Relaxed structures from a DFT study of N on O's site next to Si on Ga's site in InGaZnO4 (P2/m)

They can include metastable forms and reference structures, such as a clean host or a free molecule. Learned potentials proposed many of the starting structures, and made any amorphous part.

A periodic cell (Ga23In24NO95SiZn24, charge +2), relaxed in HSE06:
168
Lattice="-9.4983 3.2922 -8.6329 -2.0037 -9.8765 8.6329 -7.7547 6.5843 8.6329" pbc="T T T"
O -11.422 4.944 -5.401
O -8.656 3.384 -5.23
In -10.591 3.204 -4.445
In -10.51 -0.027 -4.3
In -7.631 1.66 -4.3
O -6.669 0.007 -3.303
O -12.369 3.294 -3.305
O -9.559 -1.656 -3.192
O -9.586 1.695 -3.192
Zn -12.413 6.566 -1.366
Zn -12.44 0.006 -1.319
Zn -6.687 -0.017 -1.312
Ga -9.521 1.655 -1.253
Zn -12.427 3.328 -1.322
Zn -6.688 3.27 -1.35
Ga -9.554 -1.645 -1.248
Ga -3.803 1.644 -1.224
Ga -15.295 8.235 -1.236
O -10.446 0.021 -1.051
O -10.312 3.432 -1.087
O -10.461 -3.297 -1.014
O -4.717 0.006 -1.021
O -7.719 -1.647 -0.917
O -7.693 1.64 -0.939
O -13.449 1.672 -0.946
Si -9.504 4.878 -0.937
O -13.46 4.951 -0.936
O -9.517 4.945 0.828
O -3.808 -1.658 0.919
O -9.553 -1.642 0.949
O -9.552 1.691 0.887
O -15.281 4.942 0.938
O -9.532 -4.936 1.016
O -6.787 -3.288 1.028
O -12.535 0.018 1.014
O -3.79 1.648 0.961
O -12.501 3.307 0.992
O -6.821 3.321 1.01
O -12.497 6.58 1.028
O -15.292 8.244 0.968
O -12.544 -3.282 1.097
O -6.802 0.008 1.064
O -1.041 -0.009 1.107
Ga -7.675 -4.944 1.2
Ga -7.705 -1.65 1.244
Ga -1.961 -1.672 1.212
Ga -13.46 -1.626 1.202
Ga -13.446 1.659 1.217
Ga -13.441 4.946 1.242
Zn -10.558 -6.573 1.33
Zn -10.564 -3.29 1.32
Zn -4.815 -3.318 1.323
Zn -10.558 0.012 1.308
Zn -4.815 -0.003 1.337
Ga -7.705 1.65 1.253
Zn -16.31 6.586 1.332
Zn -10.585 3.252 1.431
O -13.492 -1.58 3.15
O -7.615 -4.943 3.164
O -7.706 -1.659 3.196
O -1.99 -1.706 3.165
O -13.451 1.689 3.162
O -7.716 1.669 3.191
O -13.439 4.947 3.189
O -13.45 8.224 3.196
O -4.845 -3.299 3.312
O -10.598 0.025 3.292
O -4.841 0.001 3.33
O -16.361 3.306 3.289
O -4.896 3.302 3.304
O -7.75 4.938 3.254
O -16.37 6.617 3.326
O -10.636 -3.341 3.361
O -10.594 3.327 3.357
O -10.597 6.547 3.387
In -9.483 -4.915 4.181
In -12.572 -3.195 4.226
In -6.715 -6.603 4.306
In -3.872 -4.951 4.297
In -6.724 -3.285 4.331
In -3.898 -1.661 4.342
In -15.421 -1.61 4.287
In -9.635 -1.638 4.304
In -12.517 0.046 4.284
In -6.759 0.001 4.303
In -9.632 1.643 4.347
In -15.388 1.664 4.288
In -3.895 1.663 4.329
In -12.519 3.306 4.349
In -15.388 4.946 4.307
In -6.758 3.282 4.372
In -12.522 6.584 4.358
In -9.646 4.932 4.461
O -8.646 -6.556 5.291
O -2.888 -6.588 5.317
O -8.652 -3.312 5.305
O -2.905 -3.303 5.328
O -14.455 -3.24 5.275
O -14.423 0.026 5.298
O -8.65 -0.009 5.317
O -14.425 3.302 5.321
O -5.79 -4.955 5.441
O -11.566 -1.588 5.378
O -17.316 1.661 5.431
O -11.565 1.655 5.441
O -8.652 3.274 5.371
O -5.797 -8.234 5.462
O -5.808 -1.641 5.451
O -5.808 1.637 5.452
O -11.581 4.94 5.489
O -11.928 -4.321 6.047
Zn -2.937 -6.583 7.298
N -12.351 -3.525 7.294
Zn -8.728 -3.326 7.291
Ga -11.538 -1.684 7.306
Zn -14.446 -0.017 7.288
Zn -8.691 -0.009 7.304
Zn -14.453 3.289 7.313
Zn -8.685 6.592 7.349
Ga -5.809 -4.942 7.387
Ga -5.809 -1.644 7.398
Ga -11.566 1.622 7.391
Ga -5.805 1.65 7.402
Ga -17.309 1.652 7.364
Zn -8.692 3.275 7.364
Ga -11.575 4.928 7.438
O -9.88 -5.01 7.542
O -6.732 -6.589 7.597
O -6.739 -3.299 7.574
O -18.205 0.012 7.622
O -12.459 -0.044 7.576
O -6.718 0.006 7.606
O -12.474 3.269 7.596
O -6.703 3.301 7.602
O -3.959 -8.222 7.742
O -3.96 -4.945 7.715
O -15.456 -1.672 7.711
O -9.709 -1.663 7.682
O -15.479 1.633 7.715
O -9.723 1.623 7.707
O -9.714 4.945 7.722
O -5.81 -4.936 9.542
O -11.59 -1.761 9.48
O -5.792 -1.651 9.538
O -8.832 -3.357 9.603
O -11.557 1.612 9.559
O -14.532 -0.015 9.662
O -8.817 -0.039 9.674
O -8.793 3.269 9.658
Ga -9.733 -1.682 9.837
Ga -3.95 -8.223 9.872
Zn -6.823 -3.291 9.928
Ga -15.446 -1.649 9.871
Zn -12.557 -0.049 9.92
Zn -6.824 -0.002 9.931
Ga -9.713 1.62 9.864
Zn -6.818 -6.581 9.954
Ga -9.673 -4.954 10.034
Zn -12.599 -3.288 10.112
O -9.733 -1.683 11.789
O -9.705 1.637 11.812
O -6.901 -3.27 11.916
O -12.582 -0.039 11.922
In -8.763 -0.007 12.909
In -8.767 -3.274 12.98
In -11.624 -1.65 12.98
O -10.65 -3.277 14.001
O -7.826 -4.918 14.083

A periodic cell (Ga23In24NO95SiZn24, charge +1, net moment 1 μB), relaxed in HSE06:
168
Lattice="-9.4983 3.2922 -8.6329 -2.0037 -9.8765 8.6329 -7.7547 6.5843 8.6329" pbc="T T T"
O -11.449 4.935 -5.453
O -8.608 3.307 -5.324
In -10.521 3.267 -4.384
In -10.502 -0.008 -4.309
In -7.623 1.648 -4.323
O -6.662 0 -3.309
O -12.376 3.295 -3.304
O -9.555 -1.648 -3.192
O -9.56 1.672 -3.191
Si -9.517 4.887 -1.502
Zn -12.441 0.01 -1.324
Zn -6.688 -0.008 -1.321
Ga -9.525 1.671 -1.254
Zn -12.435 3.326 -1.319
Zn -6.707 3.296 -1.336
Zn -12.395 6.556 -1.323
Ga -9.552 -1.632 -1.248
Ga -3.817 1.655 -1.226
Ga -15.282 8.223 -1.222
O -10.452 0.032 -1.057
O -10.316 3.471 -1.148
O -10.46 -3.283 -1.026
O -4.718 0.002 -1.027
O -7.711 -1.644 -0.924
O -7.694 1.647 -0.93
O -13.452 1.669 -0.944
O -13.465 4.949 -0.932
O -9.535 -4.932 0.939
O -9.548 -1.619 0.928
O -3.802 -1.65 0.928
O -9.57 1.713 0.869
O -3.81 1.661 0.933
O -15.281 4.932 0.941
O -15.279 8.226 0.932
O -6.793 -3.285 1.039
O -12.535 0.014 1.021
O -1.044 -0.002 1.049
O -12.498 3.301 0.992
O -6.836 3.355 0.994
O -9.539 4.976 0.98
O -12.546 -3.281 1.063
O -6.807 0.021 1.057
O -12.509 6.577 1.053
Ga -7.687 -4.94 1.228
Ga -1.955 -1.658 1.232
Ga -13.458 -1.629 1.213
Ga -7.704 -1.639 1.239
Ga -13.441 1.657 1.231
Ga -7.715 1.674 1.23
Ga -13.439 4.939 1.249
Zn -10.554 -6.583 1.307
Zn -10.558 -3.279 1.296
Zn -4.814 -3.307 1.324
Zn -10.559 0.033 1.311
Zn -4.82 0.004 1.325
Zn -16.308 6.578 1.326
Zn -10.547 3.347 1.392
O -7.677 -4.94 3.18
O -1.962 -1.665 3.18
O -13.47 -1.613 3.164
O -7.703 -1.65 3.189
O -13.445 1.665 3.176
O -7.713 1.674 3.176
O -13.44 4.933 3.193
O -13.446 8.222 3.194
O -10.606 -3.306 3.301
O -4.852 -3.294 3.313
O -10.602 0.01 3.303
O -4.845 0.001 3.317
O -16.356 3.292 3.304
O -4.87 3.295 3.313
O -7.705 4.941 3.277
O -16.361 6.593 3.315
O -10.599 3.306 3.355
O -10.602 6.575 3.386
In -12.527 -3.26 4.215
In -6.742 -6.59 4.312
In -9.589 -4.938 4.259
In -3.876 -4.942 4.308
In -6.747 -3.291 4.321
In -15.389 -1.638 4.31
In -9.629 -1.647 4.304
In -3.883 -1.65 4.329
In -12.506 0.011 4.308
In -6.756 0.002 4.296
In -15.38 1.65 4.304
In -9.63 1.645 4.336
In -3.879 1.649 4.321
In -12.509 3.292 4.344
In -15.382 4.937 4.31
In -6.749 3.284 4.369
In -9.638 4.936 4.415
In -12.514 6.583 4.35
O -8.655 -6.577 5.305
O -2.891 -6.582 5.322
O -14.384 -3.286 5.301
O -8.662 -3.304 5.314
O -2.902 -3.296 5.322
O -14.407 0.006 5.31
O -8.649 -0.005 5.312
O -14.413 3.292 5.324
O -5.801 -4.943 5.44
O -11.568 -1.669 5.416
O -5.808 -1.643 5.443
O -5.803 1.634 5.445
O -17.304 1.66 5.45
O -8.651 3.275 5.36
O -5.811 -8.222 5.464
O -11.583 -4.935 5.452
O -11.561 1.635 5.45
O -11.574 4.934 5.479
Zn -2.941 -6.577 7.306
Zn -8.731 -3.312 7.306
Zn -14.438 -0.016 7.303
Zn -8.688 -0.004 7.302
Zn -14.448 3.288 7.315
Ga -5.815 -4.934 7.385
Ga -11.537 -1.686 7.371
Ga -5.808 -1.647 7.389
Ga -11.56 1.622 7.4
Ga -5.806 1.644 7.397
Ga -17.3 1.652 7.396
Zn -8.694 3.28 7.351
Ga -11.568 4.929 7.425
Zn -8.691 6.588 7.353
O -9.924 -4.975 7.477
N -12.373 -3.485 7.472
O -6.743 -6.571 7.595
O -6.741 -3.294 7.58
O -18.202 -0.001 7.604
O -12.454 -0.041 7.581
O -6.717 0.001 7.601
O -12.468 3.272 7.6
O -6.707 3.289 7.598
O -3.971 -8.216 7.724
O -3.968 -4.933 7.706
O -15.436 -1.676 7.709
O -9.703 -1.647 7.699
O -15.457 1.633 7.708
O -9.717 1.627 7.714
O -9.717 4.935 7.716
O -11.57 -1.709 9.53
O -5.789 -1.656 9.55
O -5.806 -4.932 9.552
O -8.831 -3.353 9.605
O -11.553 1.622 9.564
O -14.536 -0.008 9.675
O -8.804 -0.028 9.689
O -8.794 3.278 9.67
Ga -3.963 -8.222 9.853
Zn -6.83 -3.295 9.948
Ga -15.438 -1.653 9.878
Ga -9.717 -1.674 9.865
Zn -12.561 -0.031 9.95
Zn -6.816 -0.008 9.945
Ga -9.707 1.627 9.874
Zn -6.837 -6.566 9.956
Ga -9.748 -4.931 10.028
Zn -12.571 -3.31 10.072
O -9.713 -1.679 11.813
O -9.705 1.641 11.821
O -6.882 -3.286 11.937
O -12.596 -0.02 11.943
In -8.758 -0.005 12.929
In -8.752 -3.282 13.007
In -11.629 -1.646 12.985
O -10.651 -3.28 14.001
O -7.792 -4.938 14.097

A periodic cell (Ga23In24NO95SiZn24), relaxed in HSE06:
168
Lattice="-9.4983 3.2922 -8.6329 -2.0037 -9.8765 8.6329 -7.7547 6.5843 8.6329" pbc="T T T"
O -11.444 4.937 -5.457
O -8.602 3.3 -5.327
In -10.518 3.271 -4.387
In -10.502 -0.004 -4.308
In -7.621 1.652 -4.307
O -6.644 0.001 -3.318
O -12.376 3.293 -3.304
O -9.555 -1.642 -3.189
O -9.565 1.682 -3.185
Si -9.576 4.976 -1.515
Zn -12.441 0.015 -1.321
Zn -6.683 0 -1.334
Ga -3.817 1.653 -1.253
Zn -12.425 3.34 -1.311
Zn -6.735 3.328 -1.314
Zn -12.331 6.549 -1.33
Ga -9.554 -1.622 -1.244
Ga -9.531 1.703 -1.245
Ga -15.269 8.216 -1.204
O -10.453 0.043 -1.062
O -10.323 3.513 -1.124
O -10.46 -3.279 -1.028
O -4.713 -0.001 -1.027
O -13.453 1.672 -0.95
O -7.71 -1.638 -0.925
O -7.695 1.651 -0.936
O -13.465 4.957 -0.927
O -9.537 -4.934 0.935
O -3.803 -1.651 0.933
O -9.548 -1.621 0.923
O -9.564 1.693 0.861
O -3.804 1.657 0.93
O -15.291 4.93 0.942
O -15.287 8.226 0.925
O -12.545 -3.284 1.049
O -6.792 -3.285 1.036
O -12.536 0.013 1.021
O -12.51 3.293 0.998
O -6.804 3.339 0.982
O -6.804 0.021 1.057
O -1.043 -0.003 1.055
O -12.551 6.57 1.123
Ga -7.687 -4.945 1.234
Ga -1.957 -1.657 1.224
Ga -13.455 -1.634 1.217
Ga -7.703 -1.636 1.238
Ga -13.443 1.656 1.246
Ga -7.711 1.674 1.234
Zn -10.56 -6.586 1.306
Zn -10.561 -3.279 1.299
Zn -4.81 -3.301 1.327
Zn -10.559 0.028 1.317
Zn -4.815 0.002 1.315
Ga -13.446 4.938 1.255
O -9.484 4.87 1.325
Zn -16.312 6.578 1.331
Zn -10.563 3.302 1.409
O -7.684 -4.934 3.184
O -7.706 -1.651 3.188
O -1.961 -1.664 3.18
O -13.463 -1.618 3.163
O -13.447 1.656 3.189
O -7.712 1.674 3.178
O -13.458 4.904 3.204
O -13.468 8.247 3.203
O -10.605 -3.306 3.298
O -4.854 -3.292 3.316
O -10.595 0.009 3.303
O -4.845 0 3.313
O -16.35 3.292 3.315
O -4.87 3.289 3.314
O -7.596 4.94 3.319
O -16.36 6.596 3.322
O -10.613 6.594 3.301
O -10.637 3.246 3.38
In -12.524 -3.262 4.25
In -6.748 -6.588 4.327
In -9.597 -4.937 4.266
In -3.877 -4.943 4.315
In -6.751 -3.291 4.328
In -15.384 -1.642 4.313
In -9.633 -1.649 4.315
In -3.882 -1.648 4.329
In -12.5 0.003 4.318
In -6.757 0.002 4.292
In -15.372 1.646 4.317
In -3.876 1.647 4.315
In -15.377 4.938 4.318
In -9.63 4.943 4.261
In -12.497 6.582 4.284
In -9.63 1.64 4.359
In -12.513 3.285 4.381
In -6.736 3.281 4.403
O -8.662 -6.563 5.324
O -2.898 -6.597 5.312
O -14.399 -3.29 5.286
O -8.664 -3.306 5.324
O -2.902 -3.296 5.322
O -14.402 0 5.321
O -8.643 -0.009 5.32
O -14.42 3.288 5.344
O -8.663 3.298 5.337
O -5.809 -8.227 5.446
O -11.578 -4.939 5.43
O -5.804 -4.935 5.446
O -11.558 -1.664 5.406
O -5.809 -1.643 5.44
O -11.566 1.613 5.473
O -5.8 1.623 5.45
O -17.291 1.665 5.468
O -11.556 4.946 5.451
Zn -2.945 -6.584 7.294
Zn -8.755 -3.32 7.326
Zn -14.428 -0.033 7.315
Zn -8.699 -0.02 7.315
Zn -14.445 3.286 7.333
Zn -8.701 3.287 7.323
Zn -8.7 6.581 7.307
Ga -5.817 -4.933 7.39
Ga -11.573 -1.763 7.383
Ga -5.809 -1.648 7.389
Ga -11.562 1.599 7.417
Ga -5.803 1.64 7.406
Ga -17.298 1.651 7.411
Ga -11.56 4.93 7.386
O -9.977 -4.955 7.516
O -6.743 -6.573 7.584
N -12.385 -3.49 7.635
O -6.745 -3.293 7.581
O -12.451 -0.069 7.597
O -18.209 -0.002 7.595
O -6.718 -0.004 7.601
O -12.459 3.273 7.587
O -6.715 3.284 7.59
O -3.971 -8.226 7.717
O -3.967 -4.934 7.701
O -15.423 -1.691 7.728
O -9.721 -1.654 7.705
O -15.452 1.626 7.719
O -9.711 1.629 7.713
O -9.718 4.937 7.726
O -5.803 -4.933 9.553
O -8.814 -3.355 9.615
O -11.533 -1.656 9.623
O -5.787 -1.658 9.557
O -11.551 1.632 9.559
O -14.54 -0.008 9.687
O -8.791 -0.021 9.688
O -8.793 3.28 9.676
Ga -3.96 -8.227 9.849
Zn -12.53 -3.367 9.818
Ga -15.439 -1.661 9.881
Ga -9.706 -1.67 9.879
Ga -9.703 1.629 9.872
Zn -6.822 -6.576 9.961
Zn -6.825 -3.295 9.961
Zn -12.56 -0.032 9.955
Zn -6.813 -0.01 9.956
Ga -9.696 -4.949 10.068
O -9.667 -1.677 11.831
O -9.704 1.642 11.822
O -6.866 -3.285 11.95
O -12.609 0.007 11.951
In -11.631 -1.659 12.914
In -8.755 -0.005 12.939
In -8.733 -3.28 13.044
O -10.67 -3.292 13.964
O -7.763 -4.939 14.124

A periodic cell (Ga23In24NO95SiZn24, charge +2), relaxed in DD-r2SCAN (24.7% exact exchange):
168
Lattice="-9.4467 3.2725 -8.5453 -1.9887 -9.8174 8.5453 -7.7065 6.545 8.5453" pbc="T T T"
O -11.359 4.916 -5.356
O -8.608 3.369 -5.184
In -10.527 3.195 -4.391
In -10.45 -0.023 -4.263
In -7.587 1.652 -4.265
O -6.632 0.009 -3.273
O -12.301 3.279 -3.272
O -9.505 -1.644 -3.164
O -9.53 1.685 -3.163
Zn -12.342 6.529 -1.355
Zn -12.367 0.008 -1.305
Zn -6.646 -0.017 -1.297
Zn -12.349 3.309 -1.305
Zn -6.645 3.25 -1.334
Ga -9.501 -1.635 -1.236
Ga -9.468 1.644 -1.241
Ga -3.782 1.636 -1.211
Ga -15.207 8.188 -1.222
O -10.253 3.408 -1.084
O -10.401 -3.275 -1.005
O -10.386 0.021 -1.044
O -4.689 0.008 -1.012
O -7.676 -1.636 -0.914
O -7.649 1.63 -0.935
O -13.373 1.665 -0.944
Si -9.447 4.844 -0.941
O -13.383 4.923 -0.934
O -9.457 4.914 0.813
O -9.495 -1.63 0.934
O -3.782 -1.647 0.908
O -3.766 1.64 0.946
O -9.494 1.684 0.872
O -15.19 4.914 0.924
O -9.473 -4.905 0.994
O -6.747 -3.267 1.01
O -12.462 0.022 0.993
O -6.761 0.009 1.044
O -12.424 3.29 0.971
O -6.782 3.305 0.988
O -12.419 6.542 1.004
O -15.199 8.198 0.954
O -12.472 -3.259 1.079
O -1.033 -0.007 1.083
Ga -7.626 -4.914 1.18
Ga -1.946 -1.66 1.195
Ga -13.381 -1.612 1.177
Ga -7.657 -1.639 1.219
Ga -7.657 1.642 1.226
Ga -13.366 1.653 1.193
Ga -13.36 4.918 1.216
Zn -10.497 -6.531 1.31
Zn -10.503 -3.269 1.294
Zn -4.787 -3.298 1.295
Zn -10.498 0.015 1.28
Zn -4.788 -0.002 1.309
Zn -16.215 6.548 1.303
Zn -10.52 3.237 1.405
O -7.573 -4.911 3.125
O -1.973 -1.689 3.129
O -13.414 -1.564 3.107
O -13.371 1.683 3.121
O -7.669 1.663 3.148
O -13.358 4.92 3.145
O -7.658 -1.647 3.154
O -10.535 0.029 3.248
O -16.265 3.288 3.245
O -7.704 4.911 3.218
O -13.368 8.175 3.153
O -10.571 -3.318 3.315
O -4.815 -3.277 3.269
O -4.81 0.004 3.286
O -10.529 3.311 3.317
O -4.868 3.285 3.26
O -10.531 6.508 3.346
O -16.273 6.581 3.281
In -9.432 -4.883 4.144
In -3.848 -4.92 4.246
In -12.498 -3.172 4.168
In -15.331 -1.597 4.235
In -12.443 0.05 4.234
In -15.298 1.657 4.239
In -6.675 -6.562 4.254
In -6.684 -3.264 4.28
In -9.576 -1.625 4.251
In -3.872 -1.648 4.292
In -6.717 0.003 4.251
In -9.574 1.636 4.298
In -3.871 1.656 4.278
In -12.444 3.289 4.299
In -6.717 3.265 4.324
In -15.297 4.919 4.255
In -12.446 6.547 4.309
In -9.587 4.905 4.419
O -8.592 -6.517 5.235
O -8.599 -3.288 5.25
O -14.368 -3.217 5.216
O -14.338 0.029 5.241
O -2.868 -6.546 5.26
O -2.886 -3.282 5.271
O -11.498 -1.578 5.317
O -8.597 -0.007 5.259
O -14.339 3.285 5.264
O -8.599 3.254 5.317
O -5.762 -8.182 5.404
O -5.754 -4.924 5.381
O -5.773 -1.628 5.391
O -11.496 1.647 5.383
O -5.772 1.629 5.393
O -17.213 1.655 5.375
O -11.515 4.912 5.432
O -11.852 -4.31 5.956
Zn -2.914 -6.541 7.226
N -12.273 -3.509 7.209
Zn -8.672 -3.309 7.22
Ga -11.468 -1.674 7.227
Zn -14.357 -0.015 7.215
Zn -8.636 -0.008 7.23
Zn -14.364 3.271 7.24
Ga -5.774 -4.911 7.31
Ga -5.774 -1.632 7.32
Ga -17.206 1.645 7.295
Ga -11.498 1.613 7.317
Ga -5.77 1.641 7.326
Zn -8.636 3.257 7.293
Zn -8.629 6.555 7.284
O -9.818 -4.982 7.449
Ga -11.506 4.9 7.363
O -6.687 -6.547 7.518
O -6.695 -3.277 7.494
O -18.095 0.013 7.542
O -12.383 -0.045 7.495
O -6.676 0.008 7.526
O -12.398 3.25 7.518
O -6.66 3.284 7.524
O -3.936 -4.913 7.629
O -15.364 -1.661 7.627
O -9.65 -1.652 7.594
O -15.385 1.625 7.629
O -9.665 1.615 7.622
O -9.657 4.917 7.633
O -3.933 -8.169 7.657
O -5.772 -4.903 9.44
O -11.519 -1.757 9.37
O -5.753 -1.639 9.437
O -8.779 -3.338 9.493
O -11.485 1.601 9.457
O -14.442 -0.013 9.555
O -8.763 -0.039 9.566
O -8.738 3.252 9.552
Ga -9.672 -1.672 9.723
Ga -3.921 -8.172 9.763
Zn -6.777 -6.539 9.838
Zn -6.783 -3.268 9.813
Ga -15.348 -1.639 9.758
Zn -12.48 -0.053 9.804
Zn -6.782 0 9.816
Ga -9.65 1.611 9.752
Ga -9.613 -4.924 9.924
Zn -12.518 -3.277 9.996
O -9.673 -1.673 11.658
O -9.643 1.63 11.683
O -6.86 -3.246 11.785
O -12.503 -0.039 11.79
In -8.712 -3.252 12.848
In -11.551 -1.639 12.845
In -8.707 -0.005 12.771
O -7.774 -4.887 13.939
O -10.581 -3.254 13.861

A periodic cell (Ga23In24NO95SiZn24, charge +1, net moment 1 μB), relaxed in DD-r2SCAN (24.7% exact exchange):
168
Lattice="-9.4467 3.2725 -8.5453 -1.9887 -9.8174 8.5453 -7.7065 6.545 8.5453" pbc="T T T"
O -11.384 4.904 -5.406
O -8.558 3.285 -5.28
In -10.442 -0.009 -4.27
In -7.58 1.637 -4.285
In -10.46 3.247 -4.345
O -6.624 -0.002 -3.277
O -12.303 3.274 -3.271
O -9.5 -1.64 -3.163
O -9.506 1.661 -3.162
Si -9.461 4.855 -1.481
Zn -12.367 0.007 -1.308
Zn -6.648 -0.009 -1.305
Zn -12.355 3.303 -1.302
Zn -6.665 3.276 -1.318
Zn -12.328 6.519 -1.308
Ga -9.498 -1.624 -1.236
Ga -3.796 1.643 -1.214
Ga -9.473 1.658 -1.241
Ga -15.196 8.173 -1.21
O -10.257 3.445 -1.135
O -10.399 -3.265 -1.018
O -10.391 0.03 -1.048
O -4.69 0.001 -1.019
O -7.668 -1.636 -0.921
O -7.651 1.636 -0.927
O -13.375 1.657 -0.942
O -13.387 4.917 -0.929
O -9.476 -4.904 0.926
O -9.49 -1.61 0.914
O -3.777 -1.642 0.915
O -3.785 1.649 0.919
O -9.511 1.702 0.856
O -15.189 4.902 0.926
O -15.188 8.176 0.919
O -12.472 -3.263 1.044
O -6.752 -3.267 1.019
O -12.461 0.012 1.002
O -6.766 0.019 1.037
O -1.037 -0.003 1.031
O -12.423 3.28 0.972
O -6.795 3.333 0.974
O -9.483 4.948 0.955
O -12.435 6.538 1.032
Ga -7.639 -4.912 1.205
Ga -13.377 -1.621 1.191
Ga -7.656 -1.631 1.215
Ga -1.941 -1.649 1.21
Ga -13.359 1.647 1.206
Ga -7.667 1.661 1.206
Ga -13.358 4.908 1.224
Zn -10.493 -6.545 1.28
Zn -10.496 -3.26 1.27
Zn -4.787 -3.289 1.298
Zn -10.498 0.031 1.285
Zn -4.792 0.002 1.299
Zn -16.214 6.538 1.299
Zn -10.484 3.327 1.362
O -7.63 -4.912 3.14
O -1.948 -1.657 3.14
O -13.389 -1.604 3.124
O -7.656 -1.642 3.148
O -13.363 1.655 3.135
O -7.666 1.663 3.134
O -13.358 4.902 3.151
O -7.66 4.91 3.232
O -13.365 8.171 3.154
O -10.541 -3.287 3.258
O -4.821 -3.275 3.271
O -10.538 0.009 3.26
O -4.814 -0.001 3.275
O -16.259 3.271 3.259
O -10.534 3.287 3.311
O -4.84 3.273 3.27
O -10.538 6.533 3.345
O -16.264 6.552 3.272
In -9.532 -4.91 4.211
In -12.45 -3.244 4.167
In -6.714 0 4.246
In -6.701 -6.552 4.263
In -3.851 -4.914 4.258
In -6.706 -3.273 4.273
In -15.297 -1.629 4.259
In -9.57 -1.638 4.256
In -3.858 -1.641 4.281
In -12.431 0.01 4.259
In -15.288 1.638 4.253
In -9.571 1.634 4.287
In -3.854 1.637 4.273
In -12.434 3.271 4.294
In -6.708 3.264 4.317
In -15.29 4.906 4.26
In -12.439 6.542 4.302
In -9.578 4.905 4.367
O -14.297 -3.267 5.245
O -8.602 -6.539 5.251
O -2.87 -6.544 5.266
O -8.609 -3.287 5.26
O -2.882 -3.278 5.266
O -14.321 0.005 5.253
O -8.595 -0.006 5.256
O -14.327 3.271 5.267
O -8.597 3.253 5.304
O -5.775 -8.175 5.406
O -11.511 -4.908 5.393
O -5.765 -4.915 5.383
O -11.499 -1.66 5.358
O -5.773 -1.634 5.385
O -17.201 1.649 5.391
O -11.491 1.624 5.392
O -5.767 1.623 5.388
O -11.505 4.903 5.42
Zn -2.918 -6.539 7.235
Zn -8.675 -3.297 7.236
Zn -14.349 -0.016 7.231
Zn -8.633 -0.005 7.23
Zn -14.359 3.268 7.241
Ga -5.778 -4.906 7.311
Ga -11.468 -1.674 7.296
Ga -5.772 -1.639 7.314
Ga -17.198 1.641 7.32
Ga -11.491 1.613 7.324
Ga -5.77 1.632 7.322
Zn -8.638 3.259 7.279
Ga -11.499 4.899 7.349
Zn -8.635 6.548 7.281
O -9.86 -4.948 7.404
N -12.299 -3.463 7.392
O -6.699 -6.534 7.517
O -6.696 -3.275 7.501
O -18.092 -0.001 7.524
O -12.378 -0.04 7.502
O -6.674 -0.001 7.523
O -12.392 3.251 7.521
O -6.664 3.268 7.519
O -3.945 -8.169 7.638
O -3.942 -4.906 7.621
O -15.346 -1.665 7.624
O -9.644 -1.638 7.613
O -15.366 1.623 7.623
O -9.658 1.616 7.629
O -9.659 4.905 7.629
O -11.497 -1.702 9.427
O -5.748 -1.647 9.448
O -5.766 -4.904 9.451
O -8.775 -3.334 9.496
O -11.48 1.611 9.463
O -14.447 -0.009 9.568
O -8.749 -0.029 9.581
O -8.738 3.258 9.563
Ga -3.934 -8.175 9.744
Zn -6.795 -6.529 9.841
Zn -6.788 -3.276 9.832
Ga -9.655 -1.666 9.752
Ga -15.343 -1.644 9.767
Zn -12.484 -0.033 9.835
Zn -6.774 -0.009 9.83
Ga -9.644 1.616 9.763
Ga -9.687 -4.904 9.908
Zn -12.496 -3.291 9.96
O -9.651 -1.671 11.683
O -9.642 1.631 11.692
O -6.837 -3.268 11.806
O -12.517 -0.023 11.812
In -11.555 -1.637 12.85
In -8.701 -0.006 12.791
In -8.696 -3.264 12.868
O -10.582 -3.262 13.857
O -7.742 -4.909 13.95
